Relaxed surfaces of AgKY2O4 (P-3m1)

Miller indices refer to the conventional cell with roughly a = 3.5 Å, c = 12.4 Å. A slab's termination, or an adsorbate's site, needn't be the most stable one. Unless it was free, the lattice is the bulk crystal's, which may come from another functional.

A (0001) slab (4 Ag, 4 K, 16 O and 8 Y atoms), relaxed in r2SCAN with the first 18 atoms held:
32
Lattice="3.4785 0 0 0 6.0249 0 0 0 40.3656" pbc="T T F"
Ag 0 0 13.981
Ag 1.739 3.012 13.981
O 0 0 16.042
O 1.739 3.012 16.042
Y 0 2.008 17.091
Y 1.739 5.021 17.091
O 1.739 1.004 18.245
O 0 4.017 18.245
K 0 0 20.183
K 1.739 3.012 20.183
O 0 2.008 22.121
O 1.739 5.021 22.121
Y 1.739 1.004 23.275
Y 0 4.017 23.275
O 0 0 24.324
O 1.739 3.012 24.324
Ag 0 0 26.384
Ag 1.739 3.012 26.384
K 0 0.156 8.094
O 1.739 5.106 9.658
O 0 1.925 9.83
Y 0 3.982 10.758
Y 1.739 1.007 11.001
O 1.739 3.069 11.906
O 0 5.939 11.941
O 1.739 3.099 28.425
O 0 5.968 28.46
Y 0 2.005 29.364
Y 1.739 5.056 29.608
O 1.739 1.087 30.535
O 0 3.932 30.708
K 1.739 2.857 32.271

A (01-12) slab (6 Ag, 6 K, 24 O and 12 Y atoms), relaxed in r2SCAN with the first 16 atoms held:
48
Lattice="3.4785 0 0 0 13.7887 0 0 0 30.9089" pbc="T T F"
O 0 4.486 13.199
Y 1.739 5.868 13.644
O 0 7.345 14.043
Ag 0 2.633 14.1
K 1.739 9.527 14.1
O 0 11.709 14.156
Y 1.739 13.186 14.555
O 0 0.779 15
O 1.739 5.802 15.909
Y 0 7.184 16.354
Ag 1.739 3.949 16.809
O 1.739 8.661 16.753
K 0 10.843 16.809
O 1.739 13.025 16.866
Y 0 0.713 17.265
O 1.739 2.096 17.71
O 0 1.896 7.933
Y 1.739 3.129 8.372
K 1.739 6.867 8.441
O 0 4.692 8.651
Ag 0 0.053 8.823
O 0 9.071 8.897
Y 1.739 10.402 9.251
O 0 11.894 9.541
O 1.739 3.193 10.545
Y 0 4.618 10.923
O 1.739 6.055 11.341
Ag 1.739 1.314 11.397
K 0 8.169 11.415
O 1.739 10.394 11.445
Y 0 11.899 11.822
O 1.739 13.244 12.288
O 0 7.126 18.621
Y 1.739 8.471 19.087
Ag 0 5.267 19.512
O 0 9.976 19.464
K 1.739 12.201 19.494
O 0 0.526 19.568
Y 1.739 1.963 19.986
O 0 3.389 20.364
O 1.739 8.476 21.368
Y 0 9.968 21.658
O 1.739 11.3 22.012
Ag 1.739 6.528 22.086
O 1.739 1.889 22.257
Y 0 3.452 22.537
K 0 13.503 22.467
O 1.739 4.685 22.976
